Relaxed structures from a DFT study of Mo(PhEt)2 adsorbed on Mo(110) precovered with 0.6 PhEt per nm²

They can include metastable forms and reference structures, such as a clean host or a free molecule. Learned potentials proposed many of the starting structures, and made any amorphous part.

A slab (C24H30Mo101), relaxed in rev-vdW-DF2 with the first 50 atoms held:
155
Lattice="13.6343 0 0 -4.5448 12.8545 0 0 0 25" pbc="T T F"
Mo 0 0 6
Mo 2.727 0 6
Mo 5.454 0 6
Mo 8.181 0 6
Mo 10.907 0 6
Mo -0.909 2.571 6
Mo 1.818 2.571 6
Mo 4.545 2.571 6
Mo 7.272 2.571 6
Mo 9.998 2.571 6
Mo -1.818 5.142 6
Mo 0.909 5.142 6
Mo 3.636 5.142 6
Mo 6.363 5.142 6
Mo 9.089 5.142 6
Mo -2.727 7.713 6
Mo 0 7.713 6
Mo 2.727 7.713 6
Mo 5.454 7.713 6
Mo 8.181 7.713 6
Mo -3.636 10.284 6
Mo -0.909 10.284 6
Mo 1.818 10.284 6
Mo 4.545 10.284 6
Mo 7.272 10.284 6
Mo 0.909 1.286 8.226
Mo 3.636 1.286 8.226
Mo 6.363 1.286 8.226
Mo 9.089 1.286 8.226
Mo 11.816 1.286 8.226
Mo 0 3.856 8.226
Mo 2.727 3.856 8.226
Mo 5.454 3.856 8.226
Mo 8.181 3.856 8.226
Mo 10.907 3.856 8.226
Mo -0.909 6.427 8.226
Mo 1.818 6.427 8.226
Mo 4.545 6.427 8.226
Mo 7.272 6.427 8.226
Mo 9.999 6.427 8.226
Mo -1.818 8.998 8.226
Mo 0.909 8.998 8.226
Mo 3.636 8.998 8.226
Mo 6.363 8.998 8.226
Mo 9.089 8.998 8.226
Mo -2.727 11.569 8.226
Mo 0 11.569 8.226
Mo 2.727 11.569 8.226
Mo 5.454 11.569 8.226
Mo 8.181 11.569 8.226
Mo 1.797 2.578 10.448
Mo 7.279 2.57 10.436
Mo 12.724 2.564 10.444
Mo 0.915 5.142 10.442
Mo -2.73 7.72 10.446
Mo 2.741 7.717 10.439
Mo -0.91 10.275 10.439
Mo 0.009 0.004 10.459
Mo 8.172 0.007 10.47
Mo 4.539 2.575 10.464
Mo 10.001 2.567 10.467
Mo -1.807 5.137 10.472
Mo 6.364 5.134 10.453
Mo 9.089 5.141 10.454
Mo 3.626 5.152 10.454
Mo 0.015 7.708 10.474
Mo 5.459 7.702 10.458
Mo 8.182 7.711 10.457
Mo -3.634 10.289 10.457
Mo 1.806 10.288 10.473
Mo 4.534 10.289 10.464
Mo 7.274 10.281 10.454
Mo -1.804 12.846 10.454
Mo 6.371 12.849 10.462
Mo 0.916 12.852 10.453
Mo 0.911 1.266 12.591
Mo 3.593 1.297 12.561
Mo 9.115 1.286 12.579
Mo 11.824 1.275 12.588
Mo 5.489 3.872 12.556
Mo 8.185 3.869 12.588
Mo 10.89 3.857 12.589
Mo 4.571 6.415 12.586
Mo 7.291 6.432 12.606
Mo 9.997 6.427 12.612
Mo -0.975 6.463 12.608
Mo -1.828 8.995 12.59
Mo 0.914 8.983 12.566
Mo 3.65 8.98 12.574
Mo 6.384 8.988 12.595
Mo 9.088 8.992 12.604
Mo 5.486 11.546 12.602
Mo -2.746 11.552 12.577
Mo 8.182 11.558 12.606
Mo 6.377 1.267 12.669
Mo 2.759 3.838 12.745
Mo 0.013 3.867 12.695
Mo 1.828 6.412 12.685
Mo 2.781 11.53 12.713
Mo 0.025 11.577 12.67
C 4.791 0.466 14.511
C 0.192 5.58 14.589
H 3.869 1.062 14.744
C 1.235 3.363 14.829
C 6.063 1.14 14.905
C 2.554 3.974 14.935
C 0.021 4.146 14.87
C 2.646 5.421 14.905
H -0.702 6.199 14.851
C 1.473 6.235 14.872
C 0.14 11.881 14.902
C 7.275 0.333 14.951
C 1.361 11.096 15.016
H 4.761 11.143 15.035
H 6.106 2.218 15.096
H -0.83 11.423 15.122
C 2.673 11.733 15.122
H 8.217 0.829 15.219
H 1.156 2.319 15.162
H 3.45 8.971 15.154
H 3.584 5.869 15.251
H 1.486 7.225 15.332
H 1.269 10.033 15.255
H 3.357 3.414 15.423
H 11.561 4.162 15.366
H 12.352 2.59 15.563
C -1.14 3.675 15.717
C 3.895 11.038 15.726
H 2.197 0.134 16.07
C 3.709 9.566 16.056
H 4.642 9.143 16.456
H 4.183 11.587 16.639
Mo 1.188 12.708 16.693
H 2.909 9.413 16.797
H 0.828 0.696 17.049
C 1.824 0.232 17.102
C -0.929 3.976 17.207
H -0.815 5.057 17.379
H 2.844 2.089 17.54
H -2.862 12.072 17.502
H -0.022 3.478 17.583
H 11.849 3.626 17.804
C 2.761 1.075 17.968
H 5.1 2.486 18.097
C 4.157 0.53 18.17
C 5.266 1.42 18.274
H -0.964 11.266 18.285
C -0.14 11.977 18.357
C 6.591 0.949 18.474
H 7.428 1.648 18.495
C 1.166 11.502 18.644
C 2.269 12.397 18.638
H 1.335 10.43 18.764
H 3.282 12.018 18.784
H 2.3 1.207 18.966

A slab (C24H30Mo101), relaxed in rev-vdW-DF2 with the first 50 atoms held:
155
Lattice="13.6343 0 0 -4.5448 12.8545 0 0 0 25" pbc="T T F"
Mo 0 0 6
Mo 2.727 0 6
Mo 5.454 0 6
Mo 8.181 0 6
Mo 10.907 0 6
Mo -0.909 2.571 6
Mo 1.818 2.571 6
Mo 4.545 2.571 6
Mo 7.272 2.571 6
Mo 9.998 2.571 6
Mo -1.818 5.142 6
Mo 0.909 5.142 6
Mo 3.636 5.142 6
Mo 6.363 5.142 6
Mo 9.089 5.142 6
Mo -2.727 7.713 6
Mo 0 7.713 6
Mo 2.727 7.713 6
Mo 5.454 7.713 6
Mo 8.181 7.713 6
Mo -3.636 10.284 6
Mo -0.909 10.284 6
Mo 1.818 10.284 6
Mo 4.545 10.284 6
Mo 7.272 10.284 6
Mo 0.909 1.286 8.226
Mo 3.636 1.286 8.226
Mo 6.363 1.286 8.226
Mo 9.089 1.286 8.226
Mo 11.816 1.286 8.226
Mo 0 3.856 8.226
Mo 2.727 3.856 8.226
Mo 5.454 3.856 8.226
Mo 8.181 3.856 8.226
Mo 10.907 3.856 8.226
Mo -0.909 6.427 8.226
Mo 1.818 6.427 8.226
Mo 4.545 6.427 8.226
Mo 7.272 6.427 8.226
Mo 9.999 6.427 8.226
Mo -1.818 8.998 8.226
Mo 0.909 8.998 8.226
Mo 3.636 8.998 8.226
Mo 6.363 8.998 8.226
Mo 9.089 8.998 8.226
Mo -2.727 11.569 8.226
Mo 0 11.569 8.226
Mo 2.727 11.569 8.226
Mo 5.454 11.569 8.226
Mo 8.181 11.569 8.226
Mo 5.453 0 10.449
Mo 9.997 2.575 10.445
Mo -1.804 5.133 10.441
Mo 6.353 5.134 10.449
Mo -0.006 7.714 10.447
Mo 8.177 7.722 10.44
Mo -3.631 10.294 10.449
Mo 1.819 10.287 10.444
Mo 3.633 12.852 10.446
Mo 2.714 0.007 10.466
Mo 10.901 0.013 10.465
Mo -0.898 2.561 10.461
Mo 1.818 2.571 10.478
Mo 4.535 2.583 10.469
Mo 7.28 2.571 10.453
Mo 0.921 5.136 10.46
Mo 3.636 5.158 10.459
Mo 9.078 5.156 10.46
Mo 2.712 7.714 10.466
Mo 5.456 7.695 10.46
Mo 10.893 7.719 10.461
Mo -0.909 10.277 10.454
Mo 4.557 10.276 10.466
Mo 7.286 10.287 10.459
Mo 9.076 12.846 10.46
Mo 3.683 1.259 12.618
Mo 6.386 1.278 12.579
Mo 9.08 1.284 12.616
Mo 11.789 1.303 12.598
Mo 8.181 3.836 12.59
Mo 5.473 3.868 12.565
Mo 10.862 3.863 12.572
Mo 10.033 6.386 12.61
Mo -0.931 6.468 12.575
Mo 1.793 6.452 12.595
Mo 4.531 6.454 12.591
Mo -1.812 8.999 12.592
Mo 0.904 9.008 12.615
Mo 3.591 9.025 12.584
Mo -2.726 11.545 12.571
Mo 0.012 11.545 12.576
Mo 2.716 11.577 12.61
Mo 5.423 11.603 12.588
Mo 8.156 11.57 12.581
Mo 0.912 1.271 12.667
Mo -0.034 3.881 12.673
Mo 2.733 3.858 12.667
Mo 7.28 6.438 12.688
Mo 6.322 9.028 12.728
Mo 9.069 8.996 12.684
H 4.343 0.975 14.605
C 8.773 7.154 14.606
C -0.017 2.307 14.737
C 1.454 4.364 14.752
C 6.327 7.416 14.766
C 0.106 3.773 14.923
C 7.466 6.522 14.858
H 9.645 6.515 14.882
C 8.964 8.583 14.874
C 6.471 8.861 14.915
C 7.806 9.418 14.903
C 1.168 1.471 15.023
H 12.643 1.872 15.004
C 2.624 3.506 15.03
H 1.549 5.424 15.027
H -0.777 4.41 15.051
H 5.356 7.002 15.085
C 2.486 2.064 15.183
H 7.917 10.454 15.245
H 1.004 0.434 15.32
H 3.559 3.982 15.334
H 9.894 8.928 15.332
H 5.665 9.429 15.383
C 3.698 1.238 15.516
H 8.182 4.589 15.467
H 6.424 4.763 15.51
H -1.683 12.081 15.597
C 7.369 5.293 15.733
H 4.395 1.873 16.089
C -1.108 12.774 16.233
H 11.199 3.394 16.393
H -0.154 12.277 16.461
Mo 1.129 3.036 16.716
H 10.043 4.543 17.089
H 2.885 0.082 17.17
C 7.432 5.642 17.227
C 10.88 3.875 17.33
H -1.365 5.535 17.342
H 8.357 6.188 17.469
H 6.585 6.285 17.512
H 7.398 4.734 17.849
H 10.49 3.091 17.995
C -1.619 4.668 17.977
H 0.897 5.699 18.149
H 12.381 1.916 18.27
C -0.346 3.902 18.256
C 0.893 4.616 18.289
C -0.329 2.488 18.362
C 2.126 3.923 18.537
C 0.909 1.79 18.569
H 3.062 4.481 18.59
H 0.906 0.702 18.656
C 2.116 2.522 18.738
H 3.058 1.991 18.884
H 11.661 5.097 18.934

A slab (C24H30Mo101), relaxed in rev-vdW-DF2 with the first 50 atoms held:
155
Lattice="13.6343 0 0 -4.5448 12.8545 0 0 0 25" pbc="T T F"
Mo 0 0 6
Mo 2.727 0 6
Mo 5.454 0 6
Mo 8.181 0 6
Mo 10.907 0 6
Mo -0.909 2.571 6
Mo 1.818 2.571 6
Mo 4.545 2.571 6
Mo 7.272 2.571 6
Mo 9.998 2.571 6
Mo -1.818 5.142 6
Mo 0.909 5.142 6
Mo 3.636 5.142 6
Mo 6.363 5.142 6
Mo 9.089 5.142 6
Mo -2.727 7.713 6
Mo 0 7.713 6
Mo 2.727 7.713 6
Mo 5.454 7.713 6
Mo 8.181 7.713 6
Mo -3.636 10.284 6
Mo -0.909 10.284 6
Mo 1.818 10.284 6
Mo 4.545 10.284 6
Mo 7.272 10.284 6
Mo 0.909 1.286 8.226
Mo 3.636 1.286 8.226
Mo 6.363 1.286 8.226
Mo 9.089 1.286 8.226
Mo 11.816 1.286 8.226
Mo 0 3.856 8.226
Mo 2.727 3.856 8.226
Mo 5.454 3.856 8.226
Mo 8.181 3.856 8.226
Mo 10.907 3.856 8.226
Mo -0.909 6.427 8.226
Mo 1.818 6.427 8.226
Mo 4.545 6.427 8.226
Mo 7.272 6.427 8.226
Mo 9.999 6.427 8.226
Mo -1.818 8.998 8.226
Mo 0.909 8.998 8.226
Mo 3.636 8.998 8.226
Mo 6.363 8.998 8.226
Mo 9.089 8.998 8.226
Mo -2.727 11.569 8.226
Mo 0 11.569 8.226
Mo 2.727 11.569 8.226
Mo 5.454 11.569 8.226
Mo 8.181 11.569 8.226
Mo -0.908 2.572 10.449
Mo 7.274 2.573 10.439
Mo 0.909 5.143 10.444
Mo 6.364 5.134 10.446
Mo 9.082 5.145 10.448
Mo 2.732 7.711 10.445
Mo -0.917 10.279 10.432
Mo 0.007 0.004 10.455
Mo 5.456 0 10.458
Mo 8.171 0.008 10.468
Mo 1.799 2.582 10.454
Mo 4.545 2.568 10.453
Mo 9.997 2.57 10.469
Mo -1.808 5.135 10.466
Mo 3.623 5.148 10.46
Mo -2.719 7.712 10.454
Mo 0.02 7.712 10.471
Mo 5.458 7.703 10.454
Mo 8.186 7.712 10.455
Mo -3.635 10.285 10.454
Mo 1.802 10.292 10.478
Mo 4.531 10.287 10.463
Mo 7.275 10.28 10.453
Mo -1.802 12.845 10.452
Mo 6.371 12.852 10.46
Mo 0.909 9.02 12.549
Mo 0.905 1.234 12.568
Mo 3.58 1.313 12.576
Mo 9.109 1.281 12.575
Mo 11.82 1.264 12.593
Mo 10.855 3.849 12.563
Mo 5.471 3.885 12.561
Mo 8.175 3.876 12.589
Mo -0.933 6.441 12.648
Mo 4.597 6.432 12.566
Mo 7.287 6.435 12.609
Mo 9.982 6.432 12.598
Mo -1.833 9.003 12.577
Mo 3.658 8.983 12.579
Mo 6.389 8.996 12.591
Mo 9.082 8.998 12.611
Mo 5.482 11.547 12.606
Mo 8.174 11.55 12.602
Mo -2.747 11.554 12.58
Mo 6.37 1.268 12.665
Mo -0.02 3.847 12.724
Mo 2.734 3.848 12.651
Mo 1.835 6.436 12.727
Mo 2.789 11.539 12.71
Mo 0.017 11.583 12.671
C 4.803 0.475 14.516
H 3.882 1.073 14.752
C 1.453 3.808 14.771
C 2.316 4.985 14.79
C -0.543 5.259 14.758
C 0.314 6.441 14.786
C 7.292 0.355 14.918
C 6.074 1.157 14.895
C 0.018 3.931 14.933
C 1.739 6.298 14.943
C 0.162 11.888 14.902
C 1.387 11.113 15.032
H 6.112 2.236 15.078
H 1.884 2.866 15.127
H 3.344 4.86 15.144
H -1.572 5.382 15.114
H -0.129 7.377 15.138
H 3.533 9.018 15.114
H 4.796 11.217 15.051
H -0.804 11.428 15.133
C 2.695 11.756 15.118
H 8.231 0.856 15.187
H 1.304 10.05 15.273
H 2.308 7.077 15.45
H -0.36 1.912 15.546
H 11.841 2.942 15.519
C 3.924 11.079 15.729
C -0.721 2.928 15.79
H 2.197 0.046 16.01
C 3.768 9.599 16.032
H 4.704 9.188 16.435
H 4.187 11.619 16.655
Mo 1.206 12.741 16.686
H 2.961 9.415 16.759
C 1.848 0.005 17.054
H 0.8 0.34 17.059
C -0.554 3.209 17.289
H -2.693 11.806 17.368
H 2.691 1.924 17.588
H 0.508 3.19 17.579
H -0.955 4.2 17.55
H 12.548 2.457 17.892
C 2.696 0.888 17.971
H 4.905 2.491 18.02
C 4.134 0.468 18.17
C 5.163 1.448 18.227
H -0.805 11.166 18.33
C 6.529 1.096 18.422
H 7.304 1.863 18.413
C -0.044 11.945 18.373
C 2.323 12.577 18.643
C 1.305 11.592 18.664
H 1.567 10.542 18.809
H 3.366 12.29 18.794
H 2.217 0.934 18.967

A slab (C24H30Mo101), relaxed in rev-vdW-DF2 with the first 50 atoms held:
155
Lattice="13.6343 0 0 -4.5448 12.8545 0 0 0 25" pbc="T T F"
Mo 0 0 6
Mo 2.727 0 6
Mo 5.454 0 6
Mo 8.181 0 6
Mo 10.907 0 6
Mo -0.909 2.571 6
Mo 1.818 2.571 6
Mo 4.545 2.571 6
Mo 7.272 2.571 6
Mo 9.998 2.571 6
Mo -1.818 5.142 6
Mo 0.909 5.142 6
Mo 3.636 5.142 6
Mo 6.363 5.142 6
Mo 9.089 5.142 6
Mo -2.727 7.713 6
Mo 0 7.713 6
Mo 2.727 7.713 6
Mo 5.454 7.713 6
Mo 8.181 7.713 6
Mo -3.636 10.284 6
Mo -0.909 10.284 6
Mo 1.818 10.284 6
Mo 4.545 10.284 6
Mo 7.272 10.284 6
Mo 0.909 1.286 8.226
Mo 3.636 1.286 8.226
Mo 6.363 1.286 8.226
Mo 9.089 1.286 8.226
Mo 11.816 1.286 8.226
Mo 0 3.856 8.226
Mo 2.727 3.856 8.226
Mo 5.454 3.856 8.226
Mo 8.181 3.856 8.226
Mo 10.907 3.856 8.226
Mo -0.909 6.427 8.226
Mo 1.818 6.427 8.226
Mo 4.545 6.427 8.226
Mo 7.272 6.427 8.226
Mo 9.999 6.427 8.226
Mo -1.818 8.998 8.226
Mo 0.909 8.998 8.226
Mo 3.636 8.998 8.226
Mo 6.363 8.998 8.226
Mo 9.089 8.998 8.226
Mo -2.727 11.569 8.226
Mo 0 11.569 8.226
Mo 2.727 11.569 8.226
Mo 5.454 11.569 8.226
Mo 8.181 11.569 8.226
Mo 0.005 0.002 10.447
Mo 7.282 2.58 10.45
Mo 3.636 5.134 10.447
Mo 11.817 5.134 10.442
Mo 5.457 7.71 10.447
Mo 8.176 7.714 10.443
Mo -0.916 10.274 10.448
Mo 7.273 10.282 10.45
Mo 8.174 0.009 10.472
Mo 1.797 2.585 10.453
Mo 4.555 2.558 10.454
Mo 9.996 2.554 10.454
Mo 12.711 2.573 10.456
Mo 6.36 5.141 10.453
Mo 9.097 5.134 10.471
Mo 0.901 5.156 10.46
Mo -2.716 7.707 10.47
Mo 0.015 7.72 10.451
Mo 2.738 7.699 10.461
Mo -3.638 10.287 10.453
Mo 1.807 10.285 10.473
Mo 4.534 10.29 10.463
Mo -1.804 12.848 10.455
Mo 0.917 12.85 10.46
Mo 6.374 12.85 10.468
Mo 0.914 1.256 12.587
Mo 3.579 1.319 12.59
Mo 9.109 1.286 12.575
Mo 11.842 1.262 12.593
Mo 2.758 3.852 12.585
Mo 5.45 3.875 12.578
Mo 8.172 3.871 12.578
Mo 1.848 6.401 12.6
Mo 4.563 6.422 12.607
Mo 7.27 6.43 12.606
Mo 9.947 6.481 12.609
Mo -1.829 9.018 12.583
Mo 0.921 8.973 12.557
Mo 3.662 8.967 12.585
Mo 6.377 8.986 12.597
Mo 9.083 8.998 12.603
Mo 5.482 11.543 12.595
Mo -2.751 11.564 12.575
Mo 8.183 11.552 12.611
Mo 6.364 1.273 12.665
Mo 0.03 3.829 12.74
Mo 10.928 3.853 12.684
Mo -0.912 6.422 12.68
Mo 2.781 11.524 12.72
Mo 0.03 11.58 12.666
C 4.783 0.455 14.518
C 11.198 5.728 14.585
H 3.868 1.061 14.761
C 0.005 5.5 14.812
H 10.313 6.359 14.847
C 6.058 1.128 14.905
C 12.182 3.477 14.92
C -0.125 4.052 14.93
C 11.016 4.299 14.869
C -1.144 6.375 14.858
C 0.134 11.868 14.898
C 7.269 0.328 14.977
C 1.364 11.081 14.955
H 4.755 11.093 15.046
H 6.084 2.2 15.127
H 0.967 5.926 15.138
H -0.837 11.399 15.094
C 2.675 11.725 15.11
H 8.211 0.825 15.24
H -1.838 8.378 15.245
H 3.421 8.947 15.242
H 1.283 10.019 15.204
H 12.08 2.445 15.272
H 10.09 3.956 15.335
H 0.69 3.489 15.393
H -0.098 8.126 15.504
C -1.091 7.661 15.652
C 3.887 11.03 15.737
C 3.674 9.574 16.12
H 2.167 0.478 16.199
H 4.593 9.155 16.553
H 4.179 11.609 16.63
Mo 1.175 12.66 16.682
H 2.859 9.463 16.854
H 1.083 1.656 16.961
C -1.355 7.451 17.149
C 1.883 0.929 17.163
H 3.396 2.473 17.233
H -2.353 7.019 17.316
H -0.611 6.766 17.584
H -1.304 8.406 17.694
H 1.447 0.137 17.789
C 3.065 1.616 17.846
C 4.269 0.743 18.122
H -1.328 11.679 18.108
H 5.652 2.434 18.207
C 5.556 1.351 18.319
C -0.37 12.175 18.271
C 0.776 11.382 18.525
C 6.706 0.573 18.598
H 0.684 10.296 18.581
C 2.061 12.003 18.629
H 7.68 1.056 18.701
H 2.722 2.049 18.805
H 2.952 11.394 18.782
